Relaxed structures from a DFT study of these cases:
- tris(acetylacetonato)iridium adsorbed on a full inhibitor layer of (dimethylamino)trimethylsilane (bound by SiMe3(NMe2) + H* → SiC3H9* + C2H7N; 0.7 per nm²) on methylated amorphous SiO2 (a model of SiOCH), with 2.8 Si-CH3 and 1.4 OH per nm²
- the reaction O-H* + Ir(acac)3 → O-Ir(acac)2* + Hacac (Ir(acac)3 = tris(acetylacetonato)iridium) at a full inhibitor layer of (dimethylamino)trimethylsilane (bound by SiMe3(NMe2) + H* → SiC3H9* + C2H7N; 0.7 per nm²) on methylated amorphous SiO2 (a model of SiOCH), with 2.8 Si-CH3 and 1.4 OH per nm²
- the reaction O-[C3H9Si]* + Ir(acac)3 → O-Ir(acac)2* + [C3H9Si]acac (Ir(acac)3 = tris(acetylacetonato)iridium) at a full inhibitor layer of (dimethylamino)trimethylsilane (bound by SiMe3(NMe2) + H* → SiC3H9* + C2H7N; 0.7 per nm²) on methylated amorphous SiO2 (a model of SiOCH), with 2.8 Si-CH3 and 1.4 OH per nm²

They can include metastable forms and reference structures, such as a clean host or a free molecule. Learned potentials proposed many of the starting structures, and made any amorphous part.

A slab (C22H49IrO62Si30), relaxed in r2SCAN+rVV10 with the first 34 atoms held:
164
Lattice="12.0481 0 0 -0.1842 12.0409 0 0 0 30" pbc="T T F"
H 6.495 8.504 6
H 1.397 2.37 6.221
H 5.891 4.253 6.189
H 11.44 11.547 6.236
O 0.269 11.591 6.618
O 0.771 2.226 6.933
O 8.161 3.645 7.092
H 10.633 4.226 7.212
Si 6.606 3.958 7.436
Si 6.571 8.685 7.449
Si 0.771 0.764 7.654
O 7.192 10.182 7.744
H 2.94 4.14 7.884
Si 9.444 3.98 8.027
O 5.941 2.668 8.148
O 7.549 7.546 8.092
O 5.076 8.57 8.086
O 2.237 0.405 8.21
O 6.488 5.182 8.481
O 9.145 0.083 8.704
O 11.695 0.874 8.784
O 9.067 5.368 8.81
O 3.884 10.753 8.875
O 9.703 2.679 8.951
Si 7.654 6.183 8.968
Si 7.948 10.878 9.001
Si 3.326 0.06 9.346
Si 10.2 1.178 9.301
Si 4.285 9.267 9.312
O 8.806 9.659 9.647
O 2.968 8.441 9.835
O 6.863 11.426 10.101
O 5.329 9.28 10.562
O 2.308 11.819 10.685
Si 3.008 4.294 9.329
O 3.001 5.889 9.466
O 4.473 1.164 9.663
Si 5.364 2.517 9.669
O 4.377 3.745 9.99
O 1.793 3.586 10.14
O 7.315 6.458 10.521
Si 2.844 7.022 10.574
O 6.533 2.642 10.809
O 10.319 1.083 10.905
Si 9.202 9.486 11.215
O 1.395 6.801 11.272
O 11.718 3.248 11.543
O 10.678 10.037 11.491
O 4.132 7.023 11.576
Si 1.288 3.309 11.656
O 9.018 7.973 11.723
Si 7.09 11.472 11.713
Si 10.461 2.32 11.94
O 9.038 3.153 11.889
Si 4.968 8.393 11.912
O 7.925 0.856 12.049
Si 7.569 2.419 12.04
Si 7.678 7.09 11.958
Si 2.01 0.292 12.133
O 8.175 10.358 12.096
O 1.966 1.929 12.216
O 0.323 11.827 12.35
O 6.406 7.959 12.515
O 1.666 4.582 12.619
Si 1.14 6.133 12.734
O 5.86 11.279 12.742
Si 11.436 10.602 12.801
O 3.972 9.237 12.857
O 8.003 5.975 13.055
O 2.755 11.613 13.249
O 11.686 6.136 13.344
O 0.265 9.346 13.301
O 10.765 1.804 13.427
O 7.045 2.759 13.54
H 9.227 3.901 13.729
O 1.923 7.173 13.722
Si 3.359 10.267 13.947
O 10.418 11.237 13.91
H 4.129 5.828 14.359
Si 1.14 8.472 14.357
Si 5.964 11.25 14.407
Si 10.295 0.695 14.514
O 9.192 4.282 14.617
H 2.926 4.567 14.646
Si 8.518 5.773 14.592
H 7.037 9.116 14.726
H 8.278 10.365 14.665
O 8.728 0.973 14.767
H 4.62 4.156 14.764
O 6.188 0.732 14.946
Si 7.36 1.855 14.903
Si 11.313 6.471 14.935
O 2.261 9.509 14.873
O 4.537 10.696 14.938
C 3.898 4.952 14.96
O 9.726 6.812 14.974
C 7.282 10.135 15.032
H 2.112 0.717 15.268
O 0.068 7.842 15.391
H 6.31 5.375 15.53
H 11.629 4.122 15.573
H 1.623 2.372 15.654
H 6.781 7.054 15.734
C 7.145 6.024 15.777
O 11.067 0.902 15.89
C 11.851 5.089 16.025
C 1.803 1.38 16.079
H 7.281 10.165 16.124
H 0.873 5.17 16.235
C 3.844 5.301 16.418
C 7.3 2.743 16.506
H 6.412 3.367 16.618
H 8.185 3.349 16.677
O 3.739 6.544 16.689
H 0.354 10.366 16.654
H 2.645 1.467 16.767
H 7.435 5.82 16.809
H 3.969 3.255 16.91
Si 0.276 0.776 16.953
H 11.335 5.137 16.986
H 3.253 11.406 17.123
H 7.253 1.971 17.28
C 3.88 4.244 17.339
C 0.196 11.042 17.497
H 4.884 11.96 17.557
H 8.225 8.027 17.742
H 11.306 7.879 17.901
C 4.044 11.34 17.865
O 3.445 9.091 17.96
H 11.309 10.748 17.983
H 11.936 2.934 18.099
C 4.424 9.904 18.052
H 1.01 10.862 18.204
C 5.753 9.572 18.338
H 6.455 10.395 18.342
C 11.942 1.884 18.398
O 1.637 7.118 18.387
Ir 3.63 7.199 18.59
C 6.289 8.307 18.601
C 3.785 4.313 18.73
O 5.636 7.217 18.734
C 7.779 8.171 18.731
H 10.969 1.648 18.835
H 3.653 11.72 18.816
H 3.837 2.162 18.911
C 11.453 7.544 18.929
H 11.114 6.506 18.994
H 0.648 1.767 19.182
H 8.22 9.069 19.162
H 8.024 7.305 19.345
C 0.864 7.614 19.272
O 3.676 5.376 19.425
C 3.816 3.049 19.54
H 10.849 8.145 19.605
H 2.941 3.016 20.192
H 4.698 3.053 20.184
O 3.629 7.942 20.449
C 1.251 8.179 20.495
C 2.543 8.298 21.017
H 0.45 8.55 21.12
H 3.404 9.756 22.309
C 2.741 8.892 22.382
H 1.802 9.194 22.84
H 3.237 8.161 23.023

A slab (C22H49IrO62Si30), relaxed in r2SCAN+rVV10 with the first 34 atoms held:
164
Lattice="12.0481 0 0 -0.1842 12.0409 0 0 0 30" pbc="T T F"
H 6.495 8.504 6
H 1.397 2.37 6.221
H 5.891 4.253 6.189
H 11.44 11.547 6.236
O 0.269 11.591 6.618
O 0.771 2.226 6.933
O 8.161 3.645 7.092
H 10.633 4.226 7.212
Si 6.606 3.958 7.436
Si 6.571 8.685 7.449
Si 0.771 0.764 7.654
O 7.192 10.182 7.744
H 2.94 4.14 7.884
Si 9.444 3.98 8.027
O 5.941 2.668 8.148
O 7.549 7.546 8.092
O 5.076 8.57 8.086
O 2.237 0.405 8.21
O 6.488 5.182 8.481
O 9.145 0.083 8.704
O 11.695 0.874 8.784
O 9.067 5.368 8.81
O 3.884 10.753 8.875
O 9.703 2.679 8.951
Si 7.654 6.183 8.968
Si 7.948 10.878 9.001
Si 3.326 0.06 9.346
Si 10.2 1.178 9.301
Si 4.285 9.267 9.312
O 8.806 9.659 9.647
O 2.968 8.441 9.835
O 6.863 11.426 10.101
O 5.329 9.28 10.562
O 2.308 11.819 10.685
Si 3.017 4.297 9.329
O 3.021 5.892 9.468
O 4.474 1.162 9.662
Si 5.367 2.513 9.67
O 4.383 3.742 9.992
O 1.8 3.596 10.142
O 7.299 6.465 10.513
Si 2.851 7.024 10.578
O 6.533 2.624 10.814
O 10.32 1.082 10.903
Si 9.2 9.479 11.213
O 1.404 6.795 11.274
O 11.719 3.257 11.526
O 10.679 10.021 11.482
O 4.132 7.035 11.587
Si 1.289 3.315 11.654
O 9.018 7.965 11.715
Si 7.092 11.467 11.716
Si 10.463 2.33 11.924
O 9.036 3.153 11.872
Si 7.677 7.086 11.948
Si 4.972 8.4 11.92
Si 7.575 2.409 12.042
Si 1.995 0.294 12.129
O 7.937 0.845 12.062
O 8.169 10.345 12.098
O 1.957 1.93 12.211
O 0.306 11.831 12.326
O 6.411 7.957 12.518
O 1.669 4.578 12.629
Si 1.144 6.128 12.736
Si 11.429 10.603 12.787
O 5.862 11.282 12.752
O 3.99 9.256 12.874
O 8.021 5.948 13.014
O 11.679 6.151 13.32
O 0.275 9.362 13.302
O 2.722 11.616 13.262
O 10.764 1.819 13.412
O 7.067 2.749 13.545
H 9.23 3.873 13.731
O 1.924 7.167 13.728
O 10.39 11.238 13.876
Si 3.345 10.28 13.955
Si 1.13 8.465 14.352
Si 5.954 11.258 14.417
Si 10.329 0.7 14.497
O 9.172 4.257 14.616
Si 8.501 5.75 14.561
H 3.898 4.216 14.69
H 7.026 9.111 14.707
H 8.254 10.372 14.748
O 8.777 1.001 14.834
H 4.076 2.439 14.829
H 2.479 3.185 14.823
Si 7.388 1.868 14.921
Si 11.303 6.455 14.919
O 2.27 9.483 14.882
O 6.225 0.735 14.954
O 9.709 6.779 14.966
O 4.51 10.741 14.954
C 7.243 10.12 15.061
C 3.512 3.312 15.16
H 6.203 5.451 15.356
O 0.052 7.835 15.38
H 11.666 4.1 15.477
C 7.076 6.021 15.679
H 6.8 7.078 15.681
O 11.248 0.876 15.791
C 11.873 5.054 15.963
H 0.897 5.14 16.162
H 7.199 10.119 16.153
C 7.279 2.777 16.511
H 6.403 3.424 16.57
C 3.522 3.447 16.653
H 8.172 3.367 16.705
H 7.302 5.744 16.706
H 3.725 1.359 16.89
H 11.378 5.045 16.935
H 0.522 10.397 16.911
H 3.8 9.185 17.05
H 1.572 11.813 17.037
O 3.419 4.646 17.086
H 7.168 2.028 17.299
H 9.595 10.599 17.257
Si 11.433 0.395 17.365
C 3.601 2.287 17.434
C 0.688 11.327 17.459
H 9.002 0.067 17.757
C 9.717 11.497 17.87
H 0.441 2.539 18.038
C 4.12 9.15 18.094
H 5.003 9.776 18.209
H 10.739 2.563 18.27
C 11.635 1.944 18.372
C 4.376 7.729 18.491
H 0.914 11.06 18.494
O 3.325 7.008 18.552
C 5.687 7.305 18.745
H 6.453 8.066 18.679
H 3.299 9.554 18.689
H 3.741 0.043 18.751
C 3.528 2.189 18.827
H 7.902 4.83 18.874
H 8.214 6.588 18.931
H 9.777 11.179 18.914
O 1.409 5.124 18.977
C 6.132 6.012 19.039
H 11.097 6.317 18.957
O 5.415 4.958 19.122
Ir 3.415 5.07 19.052
C 7.591 5.78 19.31
H 11.773 1.727 19.435
H 10.938 4.611 19.358
C 3.581 0.837 19.476
O 3.409 3.156 19.653
C 11.292 5.573 19.733
H 2.646 0.653 20.008
C 0.721 5.5 19.985
H 4.381 0.825 20.219
H 7.74 5.703 20.39
H 10.735 5.839 20.628
O 3.565 5.582 20.982
C 1.208 5.844 21.252
C 2.538 5.864 21.684
H 0.466 6.128 21.985
C 2.855 6.245 23.101
H 3.564 7.075 23.102
H 3.342 5.406 23.6
H 1.965 6.527 23.659

A slab (C22H49IrO62Si30), relaxed in r2SCAN+rVV10 with the first 34 atoms held:
164
Lattice="12.0481 0 0 -0.1842 12.0409 0 0 0 30" pbc="T T F"
H 6.495 8.504 6
H 1.397 2.37 6.221
H 5.891 4.253 6.189
H 11.44 11.547 6.236
O 0.269 11.591 6.618
O 0.771 2.226 6.933
O 8.161 3.645 7.092
H 10.633 4.226 7.212
Si 6.606 3.958 7.436
Si 6.571 8.685 7.449
Si 0.771 0.764 7.654
O 7.192 10.182 7.744
H 2.94 4.14 7.884
Si 9.444 3.98 8.027
O 5.941 2.668 8.148
O 7.549 7.546 8.092
O 5.076 8.57 8.086
O 2.237 0.405 8.21
O 6.488 5.182 8.481
O 9.145 0.083 8.704
O 11.695 0.874 8.784
O 9.067 5.368 8.81
O 3.884 10.753 8.875
O 9.703 2.679 8.951
Si 7.654 6.183 8.968
Si 7.948 10.878 9.001
Si 3.326 0.06 9.346
Si 10.2 1.178 9.301
Si 4.285 9.267 9.312
O 8.806 9.659 9.647
O 2.968 8.441 9.835
O 6.863 11.426 10.101
O 5.329 9.28 10.562
O 2.308 11.819 10.685
Si 3.013 4.294 9.328
O 3.005 5.888 9.468
O 4.472 1.164 9.661
Si 5.366 2.514 9.67
O 4.382 3.745 9.991
O 1.798 3.582 10.133
O 7.311 6.455 10.521
Si 2.841 7.023 10.574
O 6.529 2.623 10.817
O 10.318 1.086 10.904
Si 9.202 9.479 11.213
O 1.388 6.804 11.264
O 11.713 3.261 11.522
O 10.68 10.026 11.483
Si 1.284 3.313 11.647
O 4.126 7.026 11.58
O 9.016 7.966 11.722
Si 7.094 11.467 11.713
Si 10.457 2.335 11.923
O 9.029 3.158 11.874
Si 4.963 8.395 11.913
Si 7.571 2.409 12.044
Si 7.673 7.087 11.959
Si 2.004 0.293 12.134
O 7.936 0.846 12.067
O 8.173 10.348 12.094
O 1.951 1.931 12.211
O 0.32 11.819 12.345
O 6.4 7.958 12.516
O 1.663 4.587 12.607
Si 1.134 6.136 12.726
O 5.862 11.274 12.74
Si 11.425 10.601 12.797
O 3.966 9.247 12.85
O 7.998 5.973 13.059
O 11.68 6.132 13.337
O 0.238 9.346 13.325
O 2.749 11.627 13.26
O 10.76 1.829 13.413
O 7.061 2.747 13.549
O 1.914 7.18 13.712
H 9.223 3.895 13.761
Si 3.353 10.275 13.945
O 10.384 11.25 13.876
H 4.025 5.792 14.377
Si 1.13 8.47 14.365
Si 5.973 11.235 14.404
Si 10.328 0.711 14.499
O 9.165 4.28 14.645
Si 8.506 5.779 14.599
H 2.862 4.498 14.694
H 7.08 9.106 14.688
H 8.293 10.383 14.68
O 8.78 1.015 14.848
H 4.571 4.146 14.814
Si 7.377 1.858 14.922
Si 11.311 6.452 14.932
O 2.257 9.51 14.867
O 4.541 10.693 14.932
O 6.229 0.71 14.953
C 3.822 4.921 14.996
O 9.725 6.806 14.975
C 7.295 10.122 15.023
O 0.072 7.816 15.399
H 11.725 4.093 15.488
H 6.278 5.426 15.527
H 6.785 7.094 15.722
O 11.249 0.889 15.792
C 7.127 6.058 15.775
C 11.841 5.048 16.003
H 7.271 10.128 16.116
H 0.833 5.182 16.309
C 3.765 5.3 16.447
C 7.233 2.769 16.508
H 6.335 3.387 16.559
H 8.101 3.39 16.714
O 3.657 6.549 16.689
H 7.406 5.856 16.811
H 0.737 10.513 16.806
H 11.241 5.005 16.915
H 11.093 10.033 16.914
H 3.879 3.262 16.988
H 2.918 11.422 16.977
H 7.15 2.013 17.295
Si 11.506 0.411 17.355
H 1.672 1.498 17.422
C 3.808 4.265 17.391
C 11.858 10.673 17.362
H 4.687 0.031 17.452
H 8.053 8.152 17.722
C 3.691 11.406 17.742
H 8.934 12.02 17.829
H 11.162 7.61 17.911
O 3.235 9.121 17.894
C 0.766 1.549 18.031
H 0.428 2.588 18.027
C 4.159 9.998 17.96
C 5.508 9.755 18.246
H 6.16 10.618 18.224
C 9.899 0.596 18.286
H 9.551 1.631 18.28
O 1.546 7.03 18.39
H -0.01 10.314 18.38
C 6.117 8.529 18.537
Ir 3.529 7.255 18.571
O 5.529 7.405 18.694
C 7.611 8.471 18.672
H 3.244 11.769 18.673
C 3.778 4.376 18.782
C 11.339 7.297 18.941
H 8.034 9.441 18.929
H 3.855 2.233 19.033
H 11.084 6.236 19.016
H 1.038 1.284 19.056
H 10.004 0.282 19.328
C 0.743 7.485 19.27
O 3.695 5.462 19.447
H 7.884 7.733 19.427
C 3.87 3.141 19.631
H 10.693 7.857 19.613
H 4.793 3.174 20.214
H 3.04 3.124 20.339
O 3.483 8.051 20.407
C 1.095 8.106 20.476
C 2.38 8.338 20.98
H 0.274 8.425 21.102
H 3.169 9.867 22.235
C 2.545 8.977 22.329
H 1.591 9.246 22.777
H 3.071 8.286 22.99

A slab (C7H28O56Si30), relaxed in r2SCAN+rVV10 with the first 34 atoms held:
121
Lattice="12.0481 0 0 -0.1842 12.0409 0 0 0 27.5" pbc="T T F"
H 6.495 8.504 6
H 1.397 2.37 6.221
H 5.891 4.253 6.189
H 11.44 11.547 6.235
O 0.269 11.591 6.618
O 0.771 2.226 6.933
O 8.161 3.645 7.092
H 10.633 4.226 7.212
Si 6.606 3.958 7.436
Si 6.571 8.685 7.449
Si 0.771 0.764 7.654
O 7.192 10.182 7.743
H 2.94 4.14 7.884
Si 9.444 3.98 8.027
O 5.941 2.668 8.148
O 7.549 7.546 8.092
O 5.076 8.57 8.086
O 2.237 0.405 8.21
O 6.488 5.182 8.481
O 9.145 0.083 8.704
O 11.695 0.874 8.784
O 9.067 5.368 8.81
O 3.884 10.753 8.875
O 9.703 2.679 8.951
Si 7.654 6.183 8.968
Si 7.948 10.878 9
Si 3.326 0.06 9.347
Si 10.2 1.178 9.301
Si 4.285 9.267 9.312
O 8.806 9.659 9.647
O 2.968 8.441 9.835
O 6.863 11.426 10.101
O 5.329 9.28 10.562
O 2.308 11.819 10.685
Si 3.016 4.298 9.331
O 3.013 5.893 9.466
O 4.473 1.164 9.663
Si 5.367 2.515 9.67
O 4.384 3.745 9.99
O 1.803 3.602 10.155
O 7.305 6.466 10.515
Si 2.85 7.022 10.578
O 6.539 2.632 10.807
O 10.325 1.087 10.904
Si 9.2 9.485 11.214
O 1.408 6.787 11.289
O 11.729 3.256 11.546
O 10.674 10.04 11.486
O 4.136 7.03 11.581
Si 1.3 3.314 11.67
O 9.021 7.97 11.719
Si 7.089 11.469 11.715
Si 10.47 2.327 11.935
O 9.044 3.152 11.881
Si 7.677 7.093 11.949
Si 4.971 8.398 11.916
Si 7.578 2.414 12.037
Si 2.006 0.295 12.131
O 7.931 0.849 12.057
O 8.17 10.351 12.099
O 1.973 1.929 12.216
O 0.316 11.838 12.34
O 6.41 7.964 12.517
O 1.683 4.572 12.651
O 5.86 11.273 12.745
Si 1.155 6.12 12.752
Si 11.432 10.613 12.791
O 3.98 9.244 12.869
O 8.003 5.961 13.029
O 0.276 9.358 13.282
O 2.74 11.611 13.254
O 10.773 1.813 13.424
O 11.694 6.129 13.355
O 7.063 2.761 13.536
H 9.211 3.889 13.736
O 1.928 7.169 13.741
O 10.414 11.244 13.902
Si 3.357 10.276 13.953
Si 1.133 8.478 14.34
Si 5.959 11.253 14.412
Si 10.317 0.704 14.516
O 9.174 4.281 14.619
Si 8.499 5.771 14.57
H 7.078 9.127 14.662
O 8.758 1.001 14.804
H 8.274 10.411 14.764
O 6.211 0.733 14.936
Si 7.372 1.863 14.903
Si 11.294 6.491 14.932
O 2.264 9.497 14.876
O 9.703 6.813 14.954
C 7.264 10.13 15.049
O 4.525 10.716 14.951
H 2.221 0.963 15.248
H 6.235 5.435 15.43
O 0.057 7.861 15.378
H 1.572 2.581 15.515
C 7.093 6.045 15.717
H 6.79 7.093 15.667
H 11.388 4.189 15.785
O 11.135 0.89 15.867
C 1.835 1.643 16.01
H 0.865 5.06 16.061
C 11.823 5.146 16.069
H 7.198 10.094 16.14
C 7.252 2.764 16.495
H 6.329 3.339 16.562
H 0.649 10.55 16.627
H 2.657 1.849 16.701
H 8.099 3.418 16.679
H 7.35 5.823 16.753
Si 0.371 0.924 16.905
H 11.521 5.378 17.093
H 7.222 2.003 17.278
C 0.517 11.226 17.473
H 11.804 3.034 18.056
H 11.741 10.845 18.08
H 1.429 11.175 18.072
C 11.923 1.989 18.348
H 10.976 1.647 18.772
H 0.628 1.946 19.138

A slab (C22H49IrO62Si30), relaxed in r2SCAN+rVV10 with the first 34 atoms held:
164
Lattice="12.0481 0 0 -0.1842 12.0409 0 0 0 30" pbc="T T F"
H 6.495 8.504 6
H 1.397 2.37 6.221
H 5.891 4.253 6.189
H 11.44 11.547 6.236
O 0.269 11.591 6.618
O 0.771 2.226 6.933
O 8.161 3.645 7.092
H 10.633 4.226 7.212
Si 6.606 3.958 7.436
Si 6.571 8.685 7.449
Si 0.771 0.764 7.654
O 7.192 10.182 7.744
H 2.94 4.14 7.884
Si 9.444 3.98 8.027
O 5.941 2.668 8.148
O 7.549 7.546 8.092
O 5.076 8.57 8.086
O 2.237 0.405 8.21
O 6.488 5.182 8.481
O 9.145 0.083 8.704
O 11.695 0.874 8.784
O 9.067 5.368 8.81
O 3.884 10.753 8.875
O 9.703 2.679 8.951
Si 7.654 6.183 8.968
Si 7.948 10.878 9.001
Si 3.326 0.06 9.346
Si 10.2 1.178 9.301
Si 4.285 9.267 9.312
O 8.806 9.659 9.647
O 2.968 8.441 9.835
O 6.863 11.426 10.101
O 5.329 9.28 10.562
O 2.308 11.819 10.685
Si 3.02 4.268 9.319
O 3.01 5.864 9.466
O 4.473 1.162 9.661
Si 5.37 2.512 9.666
O 4.385 3.74 9.998
O 1.81 3.492 10.075
Si 2.839 7.016 10.549
O 7.349 6.341 10.575
O 6.546 2.641 10.782
O 10.357 1.097 10.902
O 1.364 6.791 11.197
Si 9.138 9.474 11.226
O 11.748 3.267 11.53
Si 1.314 3.261 11.6
O 4.098 7.038 11.585
O 8.982 7.941 11.641
O 10.617 9.981 11.565
Si 7.066 11.524 11.715
O 9.067 3.196 11.757
Si 10.465 2.365 11.913
Si 4.973 8.386 11.917
O 7.976 0.883 12
Si 7.628 2.457 11.977
Si 7.693 7.03 12.011
Si 1.943 0.25 12.111
O 8.084 10.338 12.105
O 1.935 1.883 12.22
O 0.255 11.783 12.279
O 1.789 4.551 12.491
O 6.397 7.911 12.496
Si 1.192 6.064 12.635
O 5.789 11.478 12.717
Si 11.403 10.577 12.834
O 4.059 9.255 12.928
O 2.604 11.506 13.238
O 11.774 5.941 13.305
O 8.096 6.174 13.328
O 10.741 1.855 13.417
O 0.246 9.338 13.4
O 7.133 2.837 13.469
H 4.118 4.656 13.628
O 1.957 7.13 13.614
H 10.312 8.294 13.862
O 10.433 11.27 13.942
H 8.768 9.104 13.972
Si 3.306 10.242 13.971
Si 1.136 8.355 14.34
Si 5.803 11.48 14.388
Si 10.263 0.734 14.484
C 9.431 8.424 14.484
H 6.823 9.323 14.621
O 8.68 0.934 14.678
C 3.806 4.516 14.666
Si 7.399 1.955 14.833
H 2.752 4.732 14.759
Si 8.713 6.764 14.766
H 3.989 3.464 14.905
O 2.286 9.36 14.899
H 8.046 10.584 14.874
O 4.376 10.925 14.944
O 6.118 0.953 14.954
Si 11.576 6.038 14.952
C 7.013 10.311 15.043
H 1.911 0.718 15.156
O 10.003 5.844 15.215
H 0.445 3.792 15.315
O 0.156 7.541 15.361
H 9.729 8.87 15.434
O 5.892 5.017 15.498
C 4.647 5.364 15.544
H 6.577 5.739 15.828
O 11.001 0.974 15.891
C 0.379 4.709 15.907
O 7.636 6.699 15.96
H 3.145 6.782 16.024
H 6.864 10.216 16.113
H 11.792 10.162 16.078
C 1.799 0.984 16.208
H 8.382 3.749 16.161
H 1.913 2.069 16.287
H 1.375 4.979 16.258
C 4.141 6.438 16.27
C 7.701 2.916 16.351
H 2.632 0.522 16.743
H 6.807 3.323 16.814
H 11.806 4.489 16.779
Si 0.158 0.445 16.896
H 5.183 9.221 17.037
H 8.191 2.238 17.053
C -0.154 10.635 17.057
C 4.893 7.139 17.235
H 8.63 11.448 17.309
H 3.513 8.781 17.356
H 0.734 10.216 17.537
C 4.545 8.542 17.61
H 11.022 10.331 17.644
O 7.726 9.056 17.675
O 5.862 6.545 17.803
H 0.267 7.522 17.75
H 6.973 11.674 17.842
Ir 7.818 7.07 18.008
O 9.774 7.451 18.084
C 7.964 11.342 18.167
H 11.874 2.333 18.465
O 7.947 5.127 18.461
C 11.938 1.246 18.557
C 10.589 6.59 18.576
C 7.907 9.905 18.611
C -0.053 7.095 18.702
H 4.742 8.714 18.67
H 9.462 2.567 18.896
H 11.025 0.885 19.036
C 9.022 4.658 18.951
C 10.27 5.302 19.003
H 0.638 6.311 19.007
H 8.296 11.994 18.972
H 0.725 1.018 19.225
H 11.078 4.729 19.439
H -0.028 7.902 19.44
C 8.912 3.273 19.52
H 7.868 2.974 19.564
O 7.857 7.245 19.99
C 8.024 9.623 19.978
H 9.354 3.237 20.517
C 7.979 8.368 20.586
H 8.157 10.472 20.634
C 8.077 8.25 22.079
H 8.929 7.619 22.336
H 7.183 7.754 22.462
H 8.185 9.219 22.56

A slab (C17H41IrO60Si30), relaxed in r2SCAN+rVV10 with the first 34 atoms held:
149
Lattice="12.0481 0 0 -0.1842 12.0409 0 0 0 30" pbc="T T F"
H 6.495 8.504 6
H 1.397 2.37 6.221
H 5.891 4.253 6.189
H 11.44 11.547 6.236
O 0.269 11.591 6.618
O 0.771 2.226 6.933
O 8.161 3.645 7.092
H 10.633 4.226 7.212
Si 6.606 3.958 7.436
Si 6.571 8.685 7.449
Si 0.771 0.764 7.654
O 7.192 10.182 7.744
H 2.94 4.14 7.884
Si 9.444 3.98 8.027
O 5.941 2.668 8.148
O 7.549 7.546 8.092
O 5.076 8.57 8.086
O 2.237 0.405 8.21
O 6.488 5.182 8.481
O 9.145 0.083 8.704
O 11.695 0.874 8.784
O 9.067 5.368 8.81
O 3.884 10.753 8.875
O 9.703 2.679 8.951
Si 7.654 6.183 8.968
Si 7.948 10.878 9.001
Si 3.326 0.06 9.346
Si 10.2 1.178 9.301
Si 4.285 9.267 9.312
O 8.806 9.659 9.647
O 2.968 8.441 9.835
O 6.863 11.426 10.101
O 5.329 9.28 10.562
O 2.308 11.819 10.685
Si 3.042 4.28 9.321
O 3.079 5.878 9.432
O 4.473 1.157 9.659
Si 5.372 2.501 9.658
O 4.399 3.731 10.002
O 1.827 3.552 10.114
Si 2.87 7.006 10.534
O 7.347 6.341 10.573
O 6.576 2.601 10.739
O 10.368 1.107 10.904
O 1.398 6.737 11.165
Si 9.14 9.471 11.227
Si 1.34 3.283 11.637
O 11.771 3.276 11.55
O 4.116 7.038 11.581
O 8.991 7.934 11.634
O 10.606 10.005 11.586
O 9.074 3.197 11.731
Si 7.07 11.514 11.717
Si 7.643 2.445 11.942
Si 10.478 2.381 11.909
Si 4.981 8.388 11.92
O 7.989 0.868 12.032
Si 7.694 7.031 12.007
Si 1.94 0.252 12.111
O 8.077 10.322 12.106
O 1.953 1.885 12.219
O 0.243 11.813 12.311
O 6.41 7.924 12.495
O 1.808 4.551 12.568
Si 1.207 6.073 12.629
O 5.799 11.451 12.722
O 4.064 9.248 12.934
Si 11.365 10.622 12.864
O 11.758 5.987 13.243
O 2.603 11.493 13.222
O 8.081 6.16 13.324
O 10.714 1.896 13.428
O 7.099 2.86 13.4
O 0.197 9.391 13.462
O 1.936 7.177 13.587
H 10.272 8.292 13.801
O 10.364 11.333 13.945
H 8.727 9.094 13.985
Si 3.303 10.237 13.969
Si 1.114 8.377 14.347
Si 5.797 11.478 14.39
Si 10.233 0.8 14.515
C 9.415 8.41 14.458
H 6.831 9.334 14.748
O 8.671 1.092 14.807
Si 7.318 2.03 14.799
Si 8.707 6.743 14.754
O 6.095 0.966 14.91
Si 11.581 6.038 14.892
O 2.277 9.369 14.9
O 4.368 10.928 14.939
H 1.906 0.736 15.02
H 8.035 10.6 15.048
C 6.989 10.338 15.141
O 10.014 5.826 15.194
H 0.144 3.726 15.328
O 0.142 7.532 15.355
H 9.747 8.848 15.401
H 1.562 4.773 15.511
C 0.491 4.692 15.705
O 11.025 1.003 15.903
O 7.689 6.701 16.004
C 1.837 1.013 16.072
H 1.948 2.099 16.13
H 6.47 3.914 16.08
H 11.704 10.187 16.077
C 7.31 3.224 16.172
H 8.216 3.831 16.156
H 6.737 10.286 16.198
H 2.696 0.56 16.573
Si 0.237 0.471 16.838
H 0.332 4.705 16.785
C -0.072 10.66 17.022
H 7.243 2.729 17.141
H 8.959 11.442 17.147
H 0.88 10.231 17.344
O 8.194 9.049 17.538
H 0.632 7.378 17.809
H 11.214 10.371 17.75
H 7.368 11.685 17.846
Ir 8.249 7.063 17.868
C 8.38 11.33 18.063
O 10.13 7.431 18.157
H 9.392 2.511 18.282
O 8.271 5.123 18.283
H 0.024 2.365 18.416
C 0.079 1.278 18.512
C 8.338 9.89 18.488
C 10.915 6.507 18.604
C 9.316 4.579 18.762
C 0.272 7.001 18.768
H 8.801 11.959 18.844
C 10.57 5.2 18.911
H 11.245 0.935 19.056
H 0.957 1.041 19.119
C 9.168 3.141 19.149
H 0.931 6.213 19.126
H 11.363 4.581 19.308
H 8.142 2.944 19.455
H 0.285 7.836 19.471
H 9.859 2.871 19.945
O 8.267 7.225 19.887
C 8.426 9.603 19.858
C 8.368 8.353 20.475
H 8.528 10.456 20.514
C 8.423 8.254 21.972
H 7.558 7.694 22.329
H 9.311 7.691 22.264
H 8.444 9.232 22.448
